Relaxed crystal structures

TlSbTe2 (R-3m), relaxed in PBE:
{"group": "R-3m", "cell": {"a": 4.499, "c": 23.854}, "sites": [["Tl", "3a", 0, 0, 0], ["Sb", "3b", 0, 0, 0.5], ["Te", "6c", 0, 0, 0.2388]]}

K2NaTlSb2 (Ibam), relaxed in PBE:
{"group": "Ibam", "cell": {"a": 7.125, "b": 16.58, "c": 7.38}, "sites": [["Tl", "4a", 0, 0, 0.25], ["Na", "4b", 0.5, 0, 0.25], ["Sb", "8j", 0.2291, 0.1076, 0], ["K", "8j", 0.7459, 0.1714, 0]]}

KTlTe2 (I4/mcm), relaxed in PBE:
{"group": "I4/mcm", "cell": {"a": 8.829, "c": 7.554}, "sites": [["K", "4a", 0, 0, 0.25], ["Tl", "4b", 0, 0.5, 0.25], ["Te", "8h", 0.1803, 0.6803, 0]]}

TlTe (I4/mcm), relaxed in PBE:
{"group": "I4/mcm", "cell": {"a": 8.671, "c": 7.418}, "sites": [["Tl", "4a", 0, 0, 0.25], ["Tl", "4b", 0, 0.5, 0.25], ["Te", "8h", 0.1869, 0.6869, 0]]}

Tl2PtI6 (P21/c), relaxed in PBE:
{"group": "P2_1/n", "cell": {"a": 7.764, "b": 8.214, "c": 11.322, "beta": 89.16}, "sites": [["Tl", "4e", 0.4741, 0.0802, 0.2485], ["Pt", "2a", 0, 0, 0], ["I", "4e", -0.0662, -0.0008, 0.2357], ["I", "4e", 0.2836, -0.1868, 0.0326], ["I", "4e", 0.1908, 0.274, 0.0269]]}

TlBiTe2 (R-3m), relaxed in PBE:
{"group": "R-3m", "cell": {"a": 4.584, "c": 23.94}, "sites": [["Tl", "3a", 0, 0, 0], ["Bi", "3b", 0, 0, 0.5], ["Te", "6c", 0, 0, 0.2406]]}
